Relaxed structures: R-3m PtCoO2(0001) on C2/m Hf2Te(100)

11 cells of PtCoO2(0001) on 2 of Hf2Te(100), with [41-50] along [010]; the film is strained by +2.4% and −3.0% in the plane and +0.4% along its normal. The learned potential PET-MAD placed the film on the substrate, for up to three pairs of terminations. DFT then relaxed up to 6 Å on each side of the interface, with the rest of the substrate held and the rest of the film rigid, and the same atoms of each slab alone.

The interface (22 Co, 32 Hf, 44 O, 22 Pt and 16 Te atoms), relaxed in r2SCAN+rVV10:
136
Lattice="7.4694 0 0 0 10.0355 0 0 0 38.4" pbc="T T F"
Te 1.867 2.019 6.839
Te 5.601 2.019 6.839
Hf 3.732 4.261 6.966
Hf 7.467 4.261 6.966
Hf 1.866 6.556 7.202
Hf 5.601 6.556 7.202
Te 3.733 8.783 7.601
Te 7.467 8.783 7.601
Hf 0 1.325 8.94
Hf 3.734 1.325 8.94
Hf 1.867 3.905 9.334
Hf 5.602 3.905 9.334
Hf 0 6.231 9.475
Hf 3.735 6.231 9.475
Hf 1.866 8.796 9.836
Hf 5.601 8.796 9.836
Te 1.867 1.369 11.177
Te 5.602 1.369 11.177
Hf 0 3.506 11.832
Hf 3.735 3.506 11.832
Hf 1.867 5.855 11.856
Hf 5.602 5.855 11.856
Te 0 8.115 11.941
Te 3.735 8.115 11.941
Te 0 2.033 14.438
Te 3.735 2.033 14.438
Hf 1.867 4.293 14.523
Hf 5.602 4.293 14.523
Hf 0 6.642 14.547
Hf 3.735 6.642 14.547
Te 1.877 8.827 15.081
Te 5.603 8.822 15.106
Hf 1.916 1.347 16.616
Hf 5.597 1.337 16.595
Hf 5.632 6.258 16.927
Hf 3.813 3.881 17.005
Hf 7.457 3.858 16.996
Hf 1.864 6.26 16.991
Hf 3.704 8.828 17.282
Hf 0.036 8.884 17.268
Te 3.772 1.124 18.94
Te 7.464 1.267 18.869
Te 5.66 8.193 19.254
Te 1.864 8.16 19.423
Hf 2.019 3.4 19.539
Hf 7.452 5.848 19.53
Hf 3.776 5.946 19.492
Hf 5.605 3.387 19.552
Pt 6.587 1.339 21.541
Pt 3.885 0.443 21.619
Pt 7.347 4.029 21.559
Pt 2.441 5.003 21.607
Pt 5.277 5.71 21.6
Pt 1.735 2.073 21.653
Pt 4.318 3.111 21.66
Pt 3.197 7.646 21.69
Pt 5.838 8.567 21.734
Pt 1.173 9.457 21.665
Pt 0.482 6.866 21.756
O 3.881 0.39 23.744
O 6.595 1.299 23.731
O 1.847 2.207 23.826
O 4.548 3.114 23.81
O 7.287 4.034 23.778
O 2.521 4.955 23.81
O 5.245 5.857 23.802
O 3.22 7.676 23.811
O 5.917 8.595 23.785
O 1.156 9.519 23.783
O 0.491 6.77 23.867
Co 5.475 0.111 24.727
Co 0.714 1.025 24.747
Co 6.156 2.839 24.736
Co 2.764 9.231 24.741
Co 3.438 1.927 24.76
Co 1.405 3.75 24.764
Co 4.12 4.662 24.763
Co 6.837 5.569 24.772
Co 2.088 6.487 24.784
Co 4.802 7.397 24.765
Co 0.044 8.322 24.772
O 2.307 0.731 25.727
O 5.042 1.644 25.721
O 0.273 2.561 25.727
O 2.998 3.466 25.739
O 5.715 4.369 25.73
O 0.963 5.291 25.743
O 3.689 6.209 25.739
O 6.395 7.122 25.741
O 1.644 8.05 25.737
O 4.357 8.958 25.724
O 7.055 9.873 25.723
Pt 2.319 0.731 27.733
Pt 5.035 1.643 27.733
Pt 0.282 2.555 27.733
Pt 2.998 3.468 27.733
Pt 5.714 4.38 27.733
Pt 0.961 5.292 27.733
Pt 3.677 6.205 27.733
Pt 6.393 7.117 27.733
Pt 1.64 8.029 27.733
Pt 4.356 8.941 27.733
Pt 7.072 9.854 27.733
O 2.323 0.725 29.704
O 5.039 1.638 29.704
O 0.286 2.55 29.704
O 3.002 3.462 29.704
O 5.718 4.375 29.704
O 0.965 5.287 29.704
O 3.681 6.199 29.704
O 6.397 7.112 29.704
O 1.644 8.024 29.704
O 4.36 8.936 29.704
O 7.076 9.849 29.704
Co 3.916 0.447 30.708
Co 6.633 1.359 30.708
Co 1.879 2.272 30.708
Co 4.595 3.184 30.708
Co 7.312 4.096 30.708
Co 2.558 5.009 30.708
Co 5.274 5.921 30.708
Co 0.521 6.833 30.708
Co 3.237 7.745 30.708
Co 5.954 8.658 30.708
Co 1.2 9.57 30.708
O 5.505 0.156 31.584
O 0.752 1.069 31.584
O 3.468 1.981 31.584
O 6.184 2.893 31.584
O 1.431 3.806 31.584
O 4.147 4.718 31.584
O 6.863 5.63 31.584
O 2.11 6.543 31.584
O 4.826 7.455 31.584
O 0.073 8.367 31.584
O 2.789 9.28 31.584

The slab of C2/m Hf2Te(100) alone (32 Hf and 16 Te atoms), relaxed in r2SCAN+rVV10:
48
Lattice="7.4694 0 0 0 10.0355 0 0 0 25.92" pbc="T T F"
Te 1.867 2.019 6.585
Te 5.601 2.019 6.585
Hf 3.732 4.261 6.712
Hf 7.467 4.261 6.712
Hf 1.866 6.556 6.949
Hf 5.601 6.556 6.949
Te 3.733 8.783 7.347
Te 7.467 8.783 7.347
Hf 0 1.325 8.686
Hf 3.734 1.325 8.686
Hf 1.867 3.905 9.08
Hf 5.602 3.905 9.08
Hf 0 6.231 9.221
Hf 3.735 6.231 9.221
Hf 1.866 8.796 9.583
Hf 5.601 8.796 9.583
Te 1.867 1.369 10.923
Te 5.602 1.369 10.923
Hf 0 3.506 11.578
Hf 3.735 3.506 11.578
Hf 1.867 5.855 11.602
Hf 5.602 5.855 11.602
Te 0 8.115 11.687
Te 3.735 8.115 11.687
Te 0 2.033 14.184
Te 3.735 2.033 14.184
Hf 1.867 4.293 14.269
Hf 5.602 4.293 14.269
Hf 0 6.642 14.293
Hf 3.735 6.642 14.293
Te 1.868 8.784 15.001
Te 5.602 8.784 15.001
Hf 1.868 1.317 16.352
Hf 5.602 1.318 16.352
Hf 0 3.908 16.704
Hf 3.735 3.908 16.704
Hf 1.868 6.226 16.763
Hf 5.602 6.226 16.763
Hf 0 8.825 17.233
Hf 3.735 8.825 17.233
Te 0 1.275 18.649
Te 3.735 1.275 18.649
Hf 1.868 3.461 18.93
Hf 5.602 3.461 18.93
Hf 0 5.794 19.038
Hf 3.735 5.794 19.038
Te 1.868 8.028 19.346
Te 5.602 8.029 19.346

The strained slab of R-3m PtCoO2(0001) alone (22 Co, 44 O and 22 Pt atoms), relaxed in r2SCAN+rVV10:
88
Lattice="7.4694 0 0 0 10.0355 0 0 0 23.04" pbc="T T F"
Pt 3.938 0.419 6.623
Pt 6.654 1.331 6.623
Pt 1.901 2.244 6.623
Pt 4.617 3.156 6.623
Pt 7.333 4.068 6.623
Pt 2.58 4.981 6.623
Pt 5.296 5.893 6.623
Pt 0.543 6.805 6.623
Pt 3.259 7.717 6.623
Pt 5.975 8.63 6.623
Pt 1.222 9.542 6.623
O 3.927 0.387 8.654
O 6.643 1.3 8.654
O 1.889 2.212 8.654
O 4.606 3.124 8.654
O 7.322 4.037 8.654
O 2.568 4.949 8.654
O 5.285 5.861 8.654
O 0.531 6.774 8.654
O 3.248 7.686 8.654
O 5.964 8.598 8.654
O 1.21 9.511 8.654
Co 5.52 0.107 9.624
Co 0.767 1.019 9.624
Co 3.483 1.931 9.624
Co 6.199 2.844 9.624
Co 1.446 3.756 9.624
Co 4.162 4.668 9.624
Co 6.878 5.58 9.624
Co 2.125 6.493 9.624
Co 4.841 7.405 9.624
Co 0.088 8.318 9.624
Co 2.804 9.23 9.624
O 2.361 0.737 10.601
O 5.077 1.649 10.601
O 0.324 2.562 10.601
O 3.04 3.474 10.601
O 5.756 4.386 10.601
O 1.003 5.299 10.601
O 3.719 6.211 10.601
O 6.435 7.123 10.601
O 1.682 8.036 10.601
O 4.398 8.948 10.601
O 7.114 9.86 10.601
Pt 2.361 0.732 12.605
Pt 5.077 1.645 12.605
Pt 0.324 2.557 12.605
Pt 3.04 3.469 12.605
Pt 5.757 4.382 12.605
Pt 1.003 5.294 12.605
Pt 3.719 6.206 12.605
Pt 6.436 7.119 12.605
Pt 1.682 8.031 12.605
Pt 4.398 8.943 12.605
Pt 7.115 9.856 12.605
O 2.365 0.727 14.576
O 5.082 1.639 14.576
O 0.328 2.552 14.576
O 3.045 3.464 14.576
O 5.761 4.377 14.576
O 1.007 5.289 14.576
O 3.724 6.201 14.576
O 6.44 7.113 14.576
O 1.686 8.026 14.576
O 4.403 8.938 14.576
O 7.119 9.85 14.576
Co 3.959 0.449 15.581
Co 6.675 1.361 15.581
Co 1.922 2.273 15.581
Co 4.638 3.186 15.581
Co 7.354 4.098 15.581
Co 2.601 5.01 15.581
Co 5.317 5.923 15.581
Co 0.564 6.835 15.581
Co 3.28 7.747 15.581
Co 5.996 8.66 15.581
Co 1.243 9.572 15.581
O 5.548 0.158 16.457
O 0.794 1.071 16.457
O 3.511 1.983 16.457
O 6.227 2.895 16.457
O 1.474 3.807 16.457
O 4.19 4.72 16.457
O 6.906 5.632 16.457
O 2.152 6.545 16.457
O 4.869 7.457 16.457
O 0.115 8.369 16.457
O 2.832 9.281 16.457

The interface (22 Co, 32 Hf, 44 O, 22 Pt and 16 Te atoms), relaxed in r2SCAN+rVV10:
136
Lattice="7.4694 0 0 0 10.0355 0 0 0 38.4" pbc="T T F"
Te 1.867 2.019 6.851
Te 5.601 2.019 6.851
Hf 3.732 4.261 6.978
Hf 7.467 4.261 6.978
Hf 1.866 6.556 7.215
Hf 5.601 6.556 7.215
Te 3.733 8.783 7.613
Te 7.467 8.783 7.613
Hf 0 1.325 8.952
Hf 3.734 1.325 8.952
Hf 1.867 3.905 9.346
Hf 5.602 3.905 9.346
Hf 0 6.231 9.487
Hf 3.735 6.231 9.487
Hf 1.866 8.796 9.848
Hf 5.601 8.796 9.848
Te 1.867 1.369 11.189
Te 5.602 1.369 11.189
Hf 0 3.506 11.844
Hf 3.735 3.506 11.844
Hf 1.867 5.855 11.868
Hf 5.602 5.855 11.868
Te 0 8.115 11.953
Te 3.735 8.115 11.953
Te 0 2.033 14.45
Te 3.735 2.033 14.45
Hf 1.867 4.293 14.535
Hf 5.602 4.293 14.535
Hf 0 6.642 14.559
Hf 3.735 6.642 14.559
Te 1.904 8.821 15.044
Te 5.605 8.847 15.093
Hf 1.911 1.278 16.587
Hf 5.531 1.364 16.582
Hf 5.615 6.13 16.94
Hf 1.86 6.217 16.915
Hf 0.145 3.785 17.199
Hf 0.064 8.797 17.204
Hf 3.497 3.812 17.332
Hf 3.742 8.745 17.267
Te 7.433 1.149 18.726
Te 3.711 0.99 18.863
Te 1.857 7.966 19.24
Te 5.739 8.042 19.166
O 3.574 3.952 19.496
Hf 5.535 3.073 19.775
Hf 0.068 5.641 19.807
Hf 1.797 2.879 20.102
Hf 3.941 6.015 20.085
O 5.706 5.008 20.339
O 0.709 4.108 21.375
O 1.319 1.434 21.565
O 5.963 2.306 21.582
O 2.614 5.844 21.618
O 7.351 6.721 21.626
O 3.978 0.392 21.689
O 4.574 7.522 21.658
O 1.909 8.611 21.732
O 6.679 9.514 21.67
Co 5.562 0.667 22.618
Co 2.898 1.648 22.64
Co 0.127 2.539 22.633
Co 6.218 7.968 22.611
Co 3.497 8.892 22.64
Co 0.799 9.821 22.612
Co 4.792 3.466 22.726
Co 2.225 4.264 22.654
Co 6.836 5.227 22.72
Co 1.464 7.069 22.658
Co 4.214 6.05 22.762
O 2.406 0.074 23.595
O 7.162 1.013 23.582
O 4.441 1.865 23.615
O 1.718 2.79 23.599
O 6.449 3.695 23.62
O 1.029 5.491 23.598
O 5.78 6.399 23.632
O 3.023 7.361 23.637
O 0.332 8.28 23.59
O 5.128 9.162 23.587
O 3.724 4.555 23.676
Pt 2.399 0.064 25.595
Pt 7.151 0.989 25.593
Pt 4.43 1.871 25.608
Pt 1.706 2.793 25.607
Pt 6.459 3.697 25.616
Pt 3.732 4.599 25.641
Pt 1.031 5.518 25.601
Pt 5.787 6.421 25.619
Pt 3.044 7.366 25.612
Pt 0.344 8.277 25.596
Pt 5.124 9.17 25.594
O 2.386 0.061 27.601
O 7.14 0.973 27.601
O 4.423 1.885 27.601
O 1.707 2.798 27.601
O 6.461 3.71 27.601
O 3.744 4.622 27.601
O 1.028 5.535 27.601
O 5.782 6.447 27.601
O 3.065 7.359 27.601
O 0.349 8.271 27.601
O 5.102 9.184 27.601
Co 3.98 0.34 28.568
Co 1.264 1.252 28.568
Co 6.017 2.164 28.568
Co 3.301 3.077 28.568
Co 0.585 3.989 28.568
Co 5.338 4.901 28.568
Co 2.622 5.814 28.568
Co 7.375 6.726 28.568
Co 4.659 7.638 28.568
Co 1.943 8.551 28.568
Co 6.696 9.463 28.568
O 5.573 0.622 29.509
O 2.857 1.534 29.509
O 0.14 2.447 29.509
O 4.894 3.359 29.509
O 2.178 4.271 29.509
O 6.931 5.184 29.509
O 4.215 6.096 29.509
O 1.498 7.008 29.509
O 6.252 7.921 29.509
O 3.536 8.833 29.509
O 0.819 9.745 29.509
Pt 5.572 0.654 31.618
Pt 2.856 1.566 31.618
Pt 0.14 2.479 31.618
Pt 4.893 3.391 31.618
Pt 2.177 4.303 31.618
Pt 6.93 5.216 31.618
Pt 4.214 6.128 31.618
Pt 1.498 7.04 31.618
Pt 6.251 7.952 31.618
Pt 3.535 8.865 31.618
Pt 0.819 9.777 31.618

The strained slab of R-3m PtCoO2(0001) alone (22 Co, 44 O and 22 Pt atoms), relaxed in r2SCAN+rVV10:
88
Lattice="7.4694 0 0 0 10.0355 0 0 0 23.04" pbc="T T F"
O 3.871 0.453 6.557
O 1.155 1.366 6.557
O 5.908 2.278 6.557
O 3.192 3.19 6.557
O 0.476 4.103 6.558
O 5.229 5.015 6.558
O 2.513 5.927 6.557
O 7.266 6.84 6.557
O 4.55 7.752 6.557
O 1.834 8.664 6.558
O 6.587 9.577 6.558
Co 5.461 0.741 7.447
Co 2.745 1.653 7.447
Co 0.029 2.566 7.447
Co 4.782 3.478 7.447
Co 2.066 4.391 7.447
Co 6.819 5.303 7.446
Co 4.103 6.215 7.447
Co 1.387 7.128 7.447
Co 6.14 8.04 7.447
Co 3.424 8.952 7.447
Co 0.708 9.864 7.447
O 2.303 0.106 8.456
O 7.056 1.018 8.456
O 4.34 1.931 8.456
O 1.624 2.843 8.456
O 6.377 3.755 8.456
O 3.661 4.668 8.456
O 0.945 5.58 8.456
O 5.698 6.492 8.456
O 2.982 7.405 8.456
O 0.266 8.317 8.456
O 5.019 9.229 8.456
Pt 2.302 0.114 10.435
Pt 7.055 1.027 10.435
Pt 4.339 1.939 10.435
Pt 1.623 2.851 10.435
Pt 6.376 3.764 10.435
Pt 3.66 4.676 10.435
Pt 0.944 5.588 10.435
Pt 5.697 6.501 10.435
Pt 2.981 7.413 10.435
Pt 0.265 8.325 10.435
Pt 5.018 9.238 10.435
O 2.3 0.119 12.439
O 7.053 1.031 12.439
O 4.337 1.943 12.439
O 1.621 2.856 12.439
O 6.374 3.768 12.439
O 3.658 4.68 12.439
O 0.942 5.593 12.439
O 5.695 6.505 12.439
O 2.979 7.417 12.439
O 0.263 8.33 12.439
O 5.016 9.242 12.439
Co 3.894 0.398 13.406
Co 1.178 1.31 13.406
Co 5.931 2.222 13.406
Co 3.215 3.135 13.406
Co 0.498 4.047 13.406
Co 5.252 4.959 13.406
Co 2.536 5.872 13.406
Co 7.289 6.784 13.406
Co 4.573 7.696 13.406
Co 1.857 8.609 13.406
Co 6.61 9.521 13.406
O 5.486 0.68 14.347
O 2.77 1.593 14.347
O 0.054 2.505 14.347
O 4.807 3.417 14.347
O 2.091 4.33 14.347
O 6.844 5.242 14.347
O 4.128 6.154 14.347
O 1.412 7.066 14.347
O 6.165 7.979 14.347
O 3.449 8.891 14.347
O 0.733 9.803 14.347
Pt 5.486 0.712 16.457
Pt 2.77 1.624 16.457
Pt 0.053 2.537 16.457
Pt 4.807 3.449 16.457
Pt 2.091 4.361 16.457
Pt 6.844 5.274 16.457
Pt 4.128 6.186 16.457
Pt 1.411 7.098 16.457
Pt 6.165 8.011 16.457
Pt 3.449 8.923 16.457
Pt 0.733 9.835 16.457
